Relaxed point defects in SnWO4 (Pnna)

Each is one defect in a periodic cell, named by the atoms that it adds and removes. Nearby atoms may have rearranged, and its site needn't be the most stable one. Unless it was free, the lattice is the bulk crystal's, which may come from another functional.

One interstitial P atom (O64PSn16W16, charge +5), loosely relaxed in r2SCAN:
97
Lattice="11.2598 0 0 5.6299 0 -10.032 0 11.7166 0" pbc="T T T"
O 7.713 3.363 -9.989
O 12.003 8.213 -10.029
O 16.294 10.458 -9.671
O 8.966 1.166 -9.481
O 14.671 1.228 -9.494
O 10.721 10.443 -9.53
Sn 12.722 0.051 -9.004
Sn 6.849 11.666 -9.011
W 9.493 2.842 -8.808
W 10.345 8.713 -8.819
W 15.964 8.822 -8.816
W 15.025 2.917 -8.729
Sn 12.689 5.846 -8.661
Sn 6.922 5.989 -8.746
O 10.701 7.027 -8.073
O 5.088 7.086 -8.092
O 14.681 4.627 -8.039
O 8.945 4.348 -7.907
O 10.668 2.222 -7.601
O 9.163 9.319 -7.571
O 14.79 9.349 -7.579
O 6.337 9.403 -7.609
O 5.017 2.375 -7.524
O 13.431 2.406 -7.503
O 11.95 9.327 -7.49
O 11.803 4.61 -7.057
O 6.239 4.679 -7.075
O 7.711 1.825 -6.953
O 13.543 7.081 -7.024
O 7.708 7.159 -7.022
Sn 9.944 5.682 -6.463
Sn 4.121 5.993 -6.453
W 7.556 8.82 -6.402
Sn 10.56 11.492 -6.417
W 12.212 2.923 -6.267
W 13.153 8.786 -6.273
W 6.3 3.183 -6.108
Sn 4.145 11.627 -6.062
O 7.819 11.056 -5.987
P 7.708 0.824 -5.736
O 11.903 1.217 -5.484
O 13.531 10.512 -5.547
O 10.465 3.451 -5.165
O 6.32 1.212 -5.148
O 3.596 8.273 -5.061
O 9.121 8.531 -5.084
O 4.88 3.501 -5.05
O 13.329 3.497 -5.004
O 7.648 3.614 -4.997
O 12.013 8.259 -5.011
O 6.427 8.508 -5.033
O 8.86 1.226 -4.784
O 3.395 1.253 -4.531
O 10.841 10.555 -4.478
O 4.995 10.587 -4.332
W 9.333 3.034 -3.805
W 4.721 8.783 -3.759
W 10.328 8.853 -3.777
Sn 12.713 11.685 -3.821
W 3.58 2.855 -3.58
Sn 12.668 5.837 -3.628
Sn 7.014 5.971 -3.629
O 3.403 4.654 -3.056
O 9.109 4.678 -3.097
O 10.649 7.131 -3.099
O 5.131 7.096 -3.049
Sn 6.368 11.619 -2.976
O 10.537 2.382 -2.676
O 7.774 2.414 -2.566
O 2.133 2.364 -2.487
O 4.953 2.388 -2.547
O 3.543 9.281 -2.497
O 11.971 9.334 -2.492
O 6.365 9.371 -2.478
O 9.187 9.382 -2.505
O 11.859 4.6 -2.018
O 6.227 4.66 -2.03
O 2.243 7.063 -2.028
O 7.925 7.092 -2.013
Sn 9.861 5.968 -1.451
Sn 4.25 5.835 -1.442
W 6.642 2.982 -1.272
W 1.889 8.734 -1.29
Sn 9.792 0.043 -1.204
W 0.848 2.953 -1.163
W 7.568 8.767 -1.214
Sn 4.058 11.564 -0.946
O 0.504 1.176 -0.662
O 6.285 1.278 -0.553
O 2.282 10.473 -0.511
O 7.869 10.508 -0.539
O 4.963 3.504 -0.001
O 7.817 3.51 -0.035
O 10.577 3.454 -0.011
O 0.745 8.2 -0.002
O 3.533 8.19 -0.017
O 9.16 8.214 -0.035

One interstitial P atom (O64PSn16W16, charge -2, atomic moments summing to 0.9 μB), loosely relaxed in r2SCAN:
97
Lattice="11.2598 0 0 5.6299 0 -10.032 0 11.7166 0" pbc="T T T"
O 10.494 3.433 -10.015
O 13.281 3.399 -10.022
O 7.676 3.498 -10.028
O 16.16 3.475 -10.012
O 11.975 8.327 -10.026
O 14.737 1.216 -9.612
O 10.71 10.69 -9.587
O 8.932 1.217 -9.543
O 16.141 10.595 -9.445
P 11.426 0.296 -9.087
Sn 6.99 0.029 -8.909
W 16.147 8.714 -8.862
W 14.838 2.944 -8.782
W 9.176 2.966 -8.766
W 10.502 8.745 -8.74
Sn 12.688 5.793 -8.607
Sn 7.026 5.858 -8.605
Sn 13.962 11.209 -8.549
O 8.945 4.724 -8.056
O 14.596 4.7 -8.087
O 5.074 7.026 -8.025
O 10.632 7.068 -8.043
O 9.162 9.336 -7.571
O 14.733 9.283 -7.635
O 4.87 2.43 -7.529
O 7.686 2.443 -7.499
O 13.359 2.408 -7.503
O 10.474 2.499 -7.52
O 6.335 9.314 -7.545
O 11.969 9.346 -7.528
O 6.148 4.69 -6.983
O 11.801 4.676 -6.98
O 13.489 7.027 -7.023
O 7.89 7.056 -7.007
Sn 9.775 5.842 -6.409
Sn 4.204 5.86 -6.434
W 12.024 2.924 -6.279
W 6.388 2.955 -6.251
W 7.635 8.813 -6.309
W 13.294 8.742 -6.245
Sn 9.803 0.008 -6.112
Sn 4.293 0.076 -5.99
O 11.777 1.162 -5.594
O 13.51 10.523 -5.574
O 6.145 1.178 -5.529
O 7.873 10.53 -5.536
O 3.52 8.281 -5.051
O 6.328 8.293 -5.062
O 9.168 8.26 -5.054
O 11.968 8.25 -5.064
O 4.894 3.439 -4.97
O 7.695 3.434 -5.016
O 10.529 3.409 -4.96
O 13.334 3.43 -5.008
O 3.347 1.185 -4.486
O 8.96 1.169 -4.472
O 10.706 10.517 -4.538
O 5.058 10.559 -4.463
Sn 12.611 11.673 -4.017
Sn 7.062 0.023 -3.901
W 3.554 2.958 -3.757
W 4.878 8.789 -3.78
W 10.434 8.772 -3.795
W 9.21 2.919 -3.74
Sn 7.043 5.864 -3.603
Sn 12.647 5.878 -3.607
O 10.701 7.025 -3.071
O 3.363 4.678 -3.011
O 8.95 4.666 -3.036
O 5.046 7.049 -3.039
O 3.494 9.315 -2.567
O 9.135 9.262 -2.592
O 4.88 2.375 -2.494
O 7.678 2.391 -2.461
O 10.489 2.387 -2.48
O 6.332 9.296 -2.499
O 11.966 9.279 -2.53
O 2.099 2.404 -2.442
O 6.181 4.656 -1.984
O 11.79 4.66 -2.034
O 2.254 7.034 -1.959
O 7.871 7.026 -1.985
Sn 3.747 0.148 -1.395
Sn 4.168 5.914 -1.417
Sn 9.814 5.878 -1.448
W 6.348 2.97 -1.268
W 2.056 8.818 -1.322
W 7.651 8.794 -1.268
Sn 10.008 0.081 -1.25
W 0.761 2.975 -1.235
O 8.021 10.473 -0.554
O 2.18 10.602 -0.555
O 0.547 1.192 -0.525
O 6.064 1.079 -0.405
O 9.208 8.211 -0.051
O 0.721 8.34 -0.031
O 3.58 8.385 -0.02

One interstitial P atom (O64PSn16W16, atomic moments summing to 0.9 μB), loosely relaxed in r2SCAN:
97
Lattice="11.2598 0 0 5.6299 0 -10.032 0 11.7166 0" pbc="T T T"
O 7.771 3.315 -10.002
O 13.308 3.425 -9.986
O 10.531 3.508 -9.974
O 16.196 3.462 -9.996
O 10.537 10.685 -9.781
O 14.696 1.212 -9.537
O 16.319 10.534 -9.54
O 9.403 1.13 -9.382
P 10.85 0.441 -9.26
Sn 6.925 11.573 -8.996
W 14.955 2.936 -8.79
W 10.478 8.738 -8.795
W 16.059 8.765 -8.8
W 9.256 3.089 -8.705
Sn 12.726 5.773 -8.599
Sn 6.968 5.939 -8.591
Sn 13.426 11.391 -8.478
O 14.606 4.673 -8.058
O 9.034 4.774 -8.034
O 5.088 7.059 -8.021
O 10.618 7.11 -8.023
O 14.752 9.327 -7.609
O 6.347 9.352 -7.578
O 9.153 9.38 -7.591
O 11.962 9.388 -7.578
O 4.907 2.424 -7.52
O 13.361 2.381 -7.474
O 7.764 2.46 -7.463
O 10.516 2.533 -7.467
O 6.171 4.682 -6.98
O 11.835 4.688 -6.956
O 7.888 7.077 -7.009
O 13.502 7.065 -7.031
Sn 4.214 5.846 -6.418
W 7.679 8.865 -6.356
W 12.12 2.943 -6.281
Sn 9.795 5.955 -6.344
W 13.236 8.759 -6.257
W 6.482 2.961 -6.24
Sn 9.83 0.037 -6.082
Sn 4.31 0.043 -6.033
O 13.487 10.529 -5.593
O 6.175 1.23 -5.511
O 11.759 1.219 -5.525
O 7.854 10.562 -5.542
O 6.299 8.321 -5.112
O 9.139 8.297 -5.053
O 11.909 8.271 -5.094
O 4.902 3.49 -4.998
O 7.693 3.483 -4.966
O 13.314 3.476 -4.992
O 3.496 8.295 -5.037
O 10.513 3.483 -4.936
O 3.366 1.24 -4.548
O 8.954 1.224 -4.462
O 10.704 10.548 -4.48
O 5.018 10.57 -4.413
Sn 12.594 11.664 -4.019
Sn 7.068 0.028 -3.889
W 4.904 8.734 -3.866
W 3.67 2.934 -3.763
W 10.415 8.766 -3.781
W 9.293 2.939 -3.729
Sn 12.682 5.765 -3.623
Sn 7.096 5.852 -3.563
O 5.06 7.036 -3.068
O 10.64 7.032 -3.077
O 8.947 4.643 -2.957
O 3.349 4.664 -3.027
O 9.115 9.288 -2.555
O 2.11 2.382 -2.494
O 4.897 2.418 -2.526
O 10.52 2.392 -2.483
O 11.963 9.237 -2.528
O 3.528 9.319 -2.526
O 6.341 9.295 -2.532
O 7.68 2.362 -2.399
O 6.194 4.633 -1.966
O 11.84 4.615 -1.982
O 2.259 7.003 -2.006
O 7.865 7.039 -1.917
Sn 3.794 11.338 -1.816
Sn 4.216 5.883 -1.433
Sn 9.857 5.89 -1.41
W 0.862 2.888 -1.267
W 1.973 8.699 -1.29
W 7.632 8.819 -1.284
Sn 9.859 0.017 -1.179
W 6.427 2.952 -1.219
O 0.526 1.164 -0.565
O 2.183 10.527 -0.637
O 7.956 10.496 -0.469
O 6.019 1.149 -0.442
O 0.699 8.239 -0.036
O 9.176 8.242 -0.003
O 3.512 8.299 -0.001
O 6.279 8.362 -0.021

One interstitial P atom (O64PSn16W16, charge +2, atomic moments summing to 0.9 μB), loosely relaxed in r2SCAN:
97
Lattice="11.2598 0 0 5.6299 0 -10.032 0 11.7166 0" pbc="T T T"
O 7.746 3.341 -9.987
O 13.264 3.433 -9.96
O 10.484 3.523 -9.992
O 16.167 3.483 -10.013
O 11.92 8.355 -10.023
O 10.538 10.682 -9.783
O 14.68 1.234 -9.557
O 16.336 10.522 -9.542
O 9.402 1.132 -9.381
P 10.845 0.436 -9.266
Sn 6.954 11.577 -9.004
W 14.994 2.941 -8.783
W 10.419 8.735 -8.799
W 16.018 8.775 -8.799
W 9.307 3.092 -8.694
Sn 12.724 5.78 -8.596
Sn 6.97 5.946 -8.601
Sn 13.429 11.452 -8.49
O 14.598 4.656 -8.049
O 9.022 4.752 -8.002
O 5.101 7.074 -8.026
O 10.605 7.125 -8.01
O 14.761 9.33 -7.607
O 6.352 9.358 -7.57
O 9.146 9.394 -7.591
O 11.964 9.395 -7.569
O 4.883 2.405 -7.513
O 7.73 2.421 -7.509
O 13.344 2.352 -7.488
O 10.488 2.531 -7.452
O 6.171 4.654 -7.003
O 11.839 4.66 -6.967
O 7.891 7.089 -7.003
O 13.507 7.082 -7.034
Sn 4.223 5.852 -6.422
W 7.641 8.867 -6.36
W 12.17 2.943 -6.265
W 6.539 2.957 -6.251
Sn 9.79 5.956 -6.326
W 13.159 8.766 -6.276
Sn 9.828 0.035 -6.083
Sn 4.313 0.039 -6.029
O 13.495 10.495 -5.57
O 6.179 1.247 -5.508
O 11.756 1.231 -5.521
O 7.864 10.544 -5.529
O 11.901 8.242 -5.097
O 6.296 8.312 -5.097
O 4.895 3.504 -5.022
O 7.698 3.494 -4.984
O 13.319 3.482 -4.982
O 3.499 8.27 -5.032
O 9.142 8.278 -5.048
O 10.52 3.504 -4.943
O 3.367 1.255 -4.552
O 8.962 1.246 -4.467
O 10.704 10.528 -4.49
O 5.026 10.553 -4.414
Sn 12.59 11.66 -4.015
Sn 7.075 0.031 -3.887
W 4.854 8.72 -3.897
W 3.728 2.936 -3.773
W 10.352 8.771 -3.774
W 9.348 2.944 -3.723
Sn 12.685 5.767 -3.623
Sn 7.085 5.877 -3.557
O 5.079 7.049 -3.056
O 10.641 7.059 -3.059
O 3.354 4.64 -3.019
O 8.945 4.624 -2.954
O 11.975 9.253 -2.553
O 2.091 2.362 -2.503
O 4.891 2.394 -2.522
O 10.515 2.381 -2.467
O 3.556 9.313 -2.518
O 6.345 9.32 -2.504
O 9.111 9.312 -2.548
O 7.674 2.342 -2.404
O 6.2 4.608 -1.97
O 11.842 4.598 -1.988
O 2.272 7.016 -2.02
O 7.864 7.064 -1.917
Sn 3.817 11.331 -1.836
Sn 4.213 5.885 -1.432
Sn 9.853 5.892 -1.405
W 0.921 2.892 -1.263
W 1.929 8.707 -1.319
W 7.574 8.828 -1.267
Sn 9.879 0.019 -1.181
W 6.472 2.941 -1.224
O 2.204 10.51 -0.652
O 0.529 1.185 -0.548
O 7.963 10.483 -0.458
O 6.017 1.161 -0.438
O 0.73 8.238 -0.037
O 9.2 8.229 -0.014
O 3.532 8.282 -0.005

One interstitial P atom (O64PSn16W16, charge +4, atomic moments summing to 0.9 μB), loosely relaxed in r2SCAN:
97
Lattice="11.2598 0 0 5.6299 0 -10.032 0 11.7166 0" pbc="T T T"
O 7.726 3.332 -9.96
O 16.252 3.438 -9.993
O 10.592 3.5 -10.022
O 16.292 10.451 -9.681
O 8.985 1.14 -9.461
O 14.678 1.211 -9.482
O 10.724 10.438 -9.54
Sn 12.729 0.05 -9.007
Sn 6.851 11.678 -9.026
W 9.454 2.857 -8.82
W 10.349 8.713 -8.826
W 15.964 8.817 -8.827
W 14.968 2.929 -8.737
Sn 12.695 5.835 -8.669
Sn 6.934 5.941 -8.733
O 14.665 4.655 -8.051
O 10.701 7.03 -8.074
O 5.091 7.086 -8.094
O 8.943 4.383 -7.908
O 10.651 2.257 -7.592
O 9.167 9.322 -7.578
O 6.34 9.401 -7.615
O 14.794 9.351 -7.586
O 5.032 2.407 -7.492
O 11.953 9.33 -7.498
O 13.463 2.405 -7.446
O 7.717 1.806 -6.959
O 11.82 4.624 -7.046
O 6.232 4.721 -7.036
O 13.54 7.089 -7.039
O 7.718 7.162 -7.032
Sn 9.952 5.683 -6.46
Sn 4.123 5.992 -6.46
W 7.559 8.821 -6.41
Sn 10.56 11.505 -6.426
W 12.191 2.924 -6.257
W 13.156 8.788 -6.279
W 6.26 3.172 -6.136
Sn 4.138 11.648 -6.074
O 7.824 11.046 -5.986
P 7.716 0.819 -5.74
O 13.532 10.517 -5.555
O 11.895 1.204 -5.485
O 6.329 1.195 -5.143
O 10.494 3.462 -5.133
O 3.595 8.274 -5.069
O 9.123 8.526 -5.089
O 4.895 3.514 -5.016
O 13.324 3.477 -4.968
O 7.661 3.575 -5.008
O 12.015 8.26 -5.019
O 6.429 8.503 -5.042
O 8.873 1.212 -4.787
O 3.403 1.238 -4.514
O 10.838 10.551 -4.49
O 4.995 10.585 -4.348
W 9.301 3.043 -3.818
W 4.723 8.78 -3.767
W 10.33 8.854 -3.782
Sn 12.717 11.697 -3.825
W 3.563 2.863 -3.582
Sn 12.685 5.811 -3.627
Sn 7.021 5.937 -3.642
O 3.405 4.67 -3.052
O 9.081 4.699 -3.112
O 5.128 7.095 -3.056
O 10.648 7.135 -3.101
Sn 6.341 11.65 -3.004
O 10.521 2.418 -2.659
O 4.977 2.397 -2.539
O 7.792 2.412 -2.541
O 3.544 9.283 -2.508
O 11.97 9.337 -2.498
O 6.36 9.372 -2.487
O 9.184 9.384 -2.513
O 2.168 2.372 -2.44
O 11.867 4.62 -2.005
O 6.234 4.672 -2.015
O 2.246 7.069 -2.035
O 7.921 7.095 -2.03
Sn 9.869 5.951 -1.466
Sn 4.257 5.834 -1.445
W 6.607 2.969 -1.283
W 1.888 8.735 -1.294
Sn 9.79 0.061 -1.208
W 0.811 2.947 -1.16
W 7.564 8.765 -1.228
Sn 4.068 11.58 -0.947
O 0.493 1.15 -0.682
O 6.276 1.261 -0.545
O 2.288 10.472 -0.519
O 7.865 10.497 -0.534
O 7.808 3.48 -0.024
O 0.741 8.2 -0.013
O 3.532 8.192 -0.022
O 6.369 8.207 -0.009
O 9.157 8.207 -0.038

One interstitial Co atom (CoO64Sn16W16, charge +3, atomic moments summing to 2 μB), loosely relaxed in r2SCAN:
97
Lattice="11.2598 0 0 5.6299 0 -10.032 0 11.7166 0" pbc="T T T"
O 13.322 3.562 -10.007
O 10.449 3.679 -9.926
O 9.035 1.22 -9.581
O 14.593 1.244 -9.573
O 10.679 10.521 -9.55
O 16.373 10.51 -9.536
Co 10.29 5.405 -9.268
Sn 12.73 0.063 -8.965
Sn 6.973 11.663 -8.978
W 14.996 2.916 -8.795
W 15.989 8.797 -8.799
W 10.385 8.852 -8.84
W 9.205 2.777 -8.641
Sn 12.937 5.763 -8.567
Sn 6.98 5.939 -8.597
O 10.501 6.908 -8.232
O 14.66 4.642 -8.009
O 9.052 4.659 -7.99
O 5.112 7.096 -8.037
O 11.965 9.17 -7.562
O 14.815 9.321 -7.555
O 10.525 2.341 -7.531
O 4.89 2.368 -7.546
O 7.714 2.386 -7.542
O 13.345 2.368 -7.537
O 6.397 9.344 -7.531
O 9.217 9.288 -7.549
O 11.823 4.614 -7.062
O 6.184 4.625 -7.049
O 13.606 7.028 -6.991
O 7.904 7.063 -6.959
Sn 4.273 5.899 -6.387
W 12.192 2.925 -6.269
Sn 9.815 5.933 -6.3
W 7.557 8.805 -6.273
W 13.181 8.755 -6.277
Sn 4.238 0.02 -6.162
W 6.467 2.973 -6.198
Sn 9.867 11.708 -6.069
O 6.193 1.212 -5.567
O 13.504 10.467 -5.579
O 11.824 1.234 -5.509
O 7.933 10.488 -5.504
O 4.925 3.47 -5.02
O 7.72 3.48 -5.046
O 10.529 3.477 -5.027
O 13.377 3.49 -5.042
O 3.572 8.249 -5.042
O 9.221 8.241 -5.019
O 12.02 8.205 -5.032
O 6.387 8.257 -5.017
O 5.078 10.516 -4.559
O 3.422 1.232 -4.523
O 8.971 1.234 -4.484
O 10.766 10.493 -4.493
Sn 7.069 0.04 -3.936
Sn 12.655 11.665 -3.941
W 3.695 2.901 -3.753
W 9.376 2.944 -3.755
W 4.75 8.848 -3.817
W 10.377 8.783 -3.753
Sn 7.075 5.905 -3.606
Sn 12.64 5.857 -3.594
O 9.001 4.644 -3.024
O 3.361 4.679 -3.039
O 5.136 7.098 -3.04
O 10.731 7.087 -2.99
O 3.584 9.339 -2.553
O 12.074 9.28 -2.553
O 2.1 2.408 -2.538
O 4.868 2.441 -2.486
O 10.533 2.385 -2.515
O 7.668 2.465 -2.472
O 6.378 9.36 -2.534
O 9.209 9.351 -2.519
O 11.803 4.634 -1.994
O 6.102 4.72 -1.983
O 2.385 7.016 -1.979
O 7.921 7.108 -2.017
Sn 4.223 5.926 -1.679
Sn 9.851 5.86 -1.42
W 0.923 2.937 -1.25
W 1.957 8.79 -1.258
W 7.546 8.813 -1.28
Sn 4.24 0.009 -1.168
W 6.51 3.005 -1.222
Sn 9.858 11.71 -1.141
O 2.286 10.499 -0.557
O 0.557 1.229 -0.529
O 7.913 10.526 -0.541
O 6.114 1.344 -0.442
O 3.605 8.282 -0.082
O 2.092 3.478 -0.004
O 10.535 3.464 -0.006
O 0.777 8.253 -0.022
O 6.38 8.264 -0.025
O 9.206 8.262 -0.023

One interstitial Co atom (CoO64Sn16W16, charge +1, atomic moments summing to 2 μB), loosely relaxed in r2SCAN:
97
Lattice="11.2598 0 0 5.6299 0 -10.032 0 11.7166 0" pbc="T T T"
O 10.598 3.44 -9.991
O 16.172 3.46 -10
O 6.382 8.246 -10.023
O 12.015 8.239 -10.015
O 14.823 8.232 -10.031
O 8.998 1.213 -9.544
O 14.622 1.217 -9.523
O 10.71 10.486 -9.536
O 16.354 10.49 -9.514
Co 10.383 5.179 -9.114
Sn 12.667 11.715 -8.96
Sn 7.056 0.015 -8.941
W 14.985 2.903 -8.775
W 10.347 8.787 -8.798
W 15.979 8.79 -8.775
W 9.295 2.902 -8.731
Sn 12.93 5.823 -8.59
Sn 7.019 5.9 -8.568
O 10.564 6.983 -8.131
O 14.638 4.637 -7.998
O 5.094 7.089 -8.008
O 8.934 4.662 -7.895
O 9.164 9.303 -7.553
O 4.87 2.366 -7.504
O 7.673 2.377 -7.549
O 10.466 2.363 -7.49
O 13.312 2.386 -7.549
O 11.953 9.238 -7.51
O 6.36 9.33 -7.488
O 14.791 9.324 -7.538
O 11.755 4.613 -7.117
O 6.144 4.628 -7.021
O 13.558 7.051 -6.976
O 7.895 7.068 -6.933
Sn 4.274 5.864 -6.379
W 6.528 2.94 -6.258
W 12.155 2.944 -6.283
Sn 9.812 5.969 -6.284
W 13.17 8.781 -6.258
W 7.537 8.809 -6.242
Sn 4.241 0.029 -6.107
Sn 9.878 0.016 -6.096
O 6.175 1.228 -5.516
O 11.806 1.241 -5.525
O 7.921 10.5 -5.505
O 13.507 10.49 -5.543
O 13.341 3.508 -5.062
O 4.901 3.483 -5.008
O 7.724 3.483 -5.046
O 10.528 3.495 -5.012
O 12.021 8.231 -4.99
O 3.568 8.255 -5.022
O 6.385 8.261 -4.969
O 9.217 8.254 -5.018
O 3.356 1.247 -4.524
O 8.995 1.233 -4.516
O 5.077 10.511 -4.505
O 10.737 10.504 -4.495
Sn 7.082 0.044 -3.919
Sn 12.672 0.007 -3.935
W 3.717 2.938 -3.758
W 9.363 2.942 -3.751
W 4.724 8.829 -3.768
W 10.368 8.808 -3.743
Sn 6.999 5.88 -3.571
Sn 12.621 5.872 -3.595
O 8.993 4.644 -3.023
O 3.351 4.661 -3.029
O 5.079 7.094 -2.985
O 10.715 7.095 -2.989
O 2.075 2.411 -2.519
O 4.884 2.392 -2.514
O 7.706 2.401 -2.53
O 10.533 2.394 -2.507
O 3.536 9.349 -2.533
O 6.35 9.349 -2.479
O 9.179 9.344 -2.512
O 12.005 9.334 -2.498
O 6.154 4.634 -1.997
O 11.79 4.644 -1.982
O 2.29 7.071 -2.007
O 7.901 7.093 -2.004
Sn 4.123 5.943 -1.521
Sn 9.837 5.86 -1.422
W 6.549 2.946 -1.251
W 0.918 2.943 -1.245
W 1.917 8.808 -1.238
W 7.532 8.791 -1.249
Sn 4.254 0.028 -1.101
Sn 9.867 11.7 -1.083
O 0.563 1.237 -0.501
O 6.194 1.219 -0.53
O 2.271 10.493 -0.504
O 7.923 10.492 -0.499
O 3.579 8.252 -0.065
O 2.109 3.498 -0.009
O 7.748 3.498 -0.02

One interstitial Co atom (CoO64Sn16W16, charge +2, atomic moments summing to 2.9 μB), loosely relaxed in r2SCAN:
97
Lattice="11.2598 0 0 5.6299 0 -10.032 0 11.7166 0" pbc="T T T"
O 16.168 3.456 -10.014
O 12.011 8.246 -10.029
O 10.531 3.55 -9.922
O 9.02 1.2 -9.552
O 14.608 1.225 -9.548
O 10.698 10.492 -9.548
O 16.364 10.495 -9.532
Co 10.33 5.398 -9.225
Sn 12.69 0.022 -8.963
Sn 6.983 11.668 -8.965
W 14.987 2.902 -8.784
W 10.365 8.814 -8.814
W 15.984 8.785 -8.784
W 9.266 2.81 -8.711
Sn 12.941 5.799 -8.563
Sn 6.989 5.902 -8.589
O 10.589 6.969 -8.124
O 8.989 4.65 -7.989
O 14.647 4.637 -7.998
O 5.102 7.089 -8.019
O 7.688 2.375 -7.559
O 13.318 2.374 -7.551
O 10.48 2.342 -7.496
O 4.873 2.363 -7.519
O 11.968 9.231 -7.531
O 6.384 9.335 -7.522
O 9.195 9.297 -7.546
O 14.807 9.323 -7.546
O 11.783 4.609 -7.089
O 6.162 4.622 -7.033
O 13.582 7.047 -6.982
O 7.9 7.061 -6.962
Sn 4.283 5.867 -6.373
W 12.173 2.931 -6.276
Sn 9.793 5.936 -6.282
W 7.547 8.802 -6.263
W 13.174 8.776 -6.266
W 6.517 2.938 -6.248
Sn 4.236 0.02 -6.131
Sn 9.873 11.713 -6.085
O 13.511 10.485 -5.558
O 6.185 1.219 -5.536
O 11.813 1.235 -5.515
O 7.925 10.491 -5.512
O 7.731 3.478 -5.059
O 13.365 3.496 -5.065
O 4.921 3.467 -5.01
O 10.531 3.482 -5.013
O 9.215 8.238 -5.024
O 12.018 8.223 -5.008
O 3.567 8.257 -5.03
O 6.383 8.26 -5.004
O 3.383 1.235 -4.525
O 8.983 1.227 -4.502
O 5.081 10.513 -4.526
O 10.742 10.495 -4.494
Sn 7.077 0.033 -3.928
Sn 12.669 11.703 -3.938
W 3.714 2.921 -3.766
W 9.367 2.935 -3.754
W 4.736 8.834 -3.793
W 10.365 8.794 -3.752
Sn 7.043 5.877 -3.588
Sn 12.602 5.856 -3.614
O 3.345 4.671 -3.065
O 8.993 4.636 -3.02
O 5.107 7.088 -3.038
O 10.717 7.088 -2.991
O 2.073 2.41 -2.543
O 4.857 2.415 -2.485
O 7.681 2.423 -2.505
O 10.525 2.383 -2.508
O 3.565 9.34 -2.534
O 6.359 9.347 -2.5
O 9.184 9.342 -2.519
O 12.018 9.319 -2.516
O 11.79 4.638 -1.986
O 6.126 4.659 -1.999
O 2.314 7.063 -2.03
O 7.904 7.094 -2.006
Sn 4.156 5.936 -1.635
Sn 9.849 5.848 -1.416
W 0.919 2.931 -1.255
W 1.926 8.791 -1.26
W 7.536 8.793 -1.262
W 6.526 2.966 -1.24
Sn 4.243 11.704 -1.143
Sn 9.847 11.694 -1.117
O 0.562 1.226 -0.521
O 6.15 1.268 -0.494
O 2.283 10.489 -0.529
O 7.917 10.502 -0.516
O 3.581 8.255 -0.051
O 2.112 3.472 -0.021
O 7.718 3.521 -0.002
O 0.763 8.24 -0.01
O 9.199 8.241 -0.009

One interstitial Co atom (CoO64Sn16W16, charge +4, atomic moments summing to 0.8 μB), loosely relaxed in r2SCAN:
97
Lattice="11.2598 0 0 5.6299 0 -10.032 0 11.7166 0" pbc="T T T"
O 6.425 8.234 -10.005
O 12.055 8.216 -10.007
O 14.849 8.222 -10.027
O 10.517 3.59 -9.896
O 9.037 1.218 -9.573
O 14.604 1.231 -9.558
O 10.717 10.483 -9.551
O 16.375 10.495 -9.54
Co 10.542 5.311 -9.111
Sn 6.956 11.657 -8.971
Sn 12.679 11.715 -8.957
W 14.961 2.898 -8.815
W 10.39 8.805 -8.798
W 15.997 8.79 -8.781
W 9.226 2.803 -8.71
Sn 12.957 5.79 -8.556
Sn 6.977 5.918 -8.611
O 10.55 6.946 -8.151
O 9.015 4.735 -8.126
O 14.626 4.694 -8.047
O 5.124 7.099 -7.987
O 13.286 2.419 -7.57
O 7.657 2.466 -7.584
O 4.826 2.41 -7.515
O 10.424 2.356 -7.469
O 11.992 9.215 -7.535
O 9.221 9.293 -7.531
O 14.833 9.326 -7.535
O 6.398 9.354 -7.5
O 11.699 4.632 -7.193
O 6.121 4.67 -7.02
O 13.608 7.028 -7.048
O 7.897 7.07 -6.982
Sn 4.265 5.887 -6.411
W 12.14 2.944 -6.287
Sn 9.753 5.955 -6.324
W 7.556 8.802 -6.254
W 13.199 8.776 -6.262
W 6.471 2.974 -6.237
Sn 4.243 0.031 -6.137
Sn 9.858 11.681 -6.081
O 6.171 1.24 -5.555
O 13.508 10.466 -5.554
O 11.838 1.27 -5.517
O 7.944 10.485 -5.491
O 7.694 3.507 -5.063
O 13.332 3.566 -5.089
O 4.893 3.498 -4.998
O 10.512 3.512 -5.019
O 3.591 8.208 -5.046
O 6.409 8.235 -4.981
O 9.245 8.215 -5.021
O 12.048 8.187 -5.026
O 8.956 1.246 -4.523
O 3.377 1.259 -4.533
O 5.067 10.488 -4.53
O 10.771 10.475 -4.479
Sn 7.069 0.048 -3.931
Sn 12.671 11.7 -3.921
W 3.684 2.929 -3.753
W 9.344 2.945 -3.776
W 4.748 8.813 -3.792
W 10.394 8.772 -3.75
Sn 7.006 5.882 -3.551
Sn 12.691 5.856 -3.514
O 8.936 4.65 -3.028
O 3.339 4.675 -2.96
O 10.77 7.048 -3.003
O 5.107 7.069 -2.97
O 2.018 2.417 -2.599
O 4.824 2.423 -2.477
O 7.63 2.444 -2.524
O 10.477 2.39 -2.516
O 12.078 9.242 -2.519
O 3.57 9.31 -2.543
O 6.371 9.328 -2.49
O 9.227 9.302 -2.501
O 11.747 4.643 -2.018
O 6.069 4.693 -1.973
O 7.926 7.077 -2.017
O 2.387 6.987 -1.915
Sn 9.857 5.83 -1.464
Sn 4.231 5.899 -1.512
W 0.892 2.914 -1.272
W 7.55 8.785 -1.256
W 6.501 2.957 -1.237
W 1.964 8.773 -1.224
Sn 4.242 11.669 -1.154
Sn 9.836 11.679 -1.144
O 0.547 1.216 -0.549
O 6.142 1.287 -0.484
O 2.296 10.479 -0.517
O 7.927 10.494 -0.518
O 2.095 3.461 -0.07
O 3.629 8.255 -0.062
O 7.707 3.539 -0.021
O 10.521 3.458 -0.002
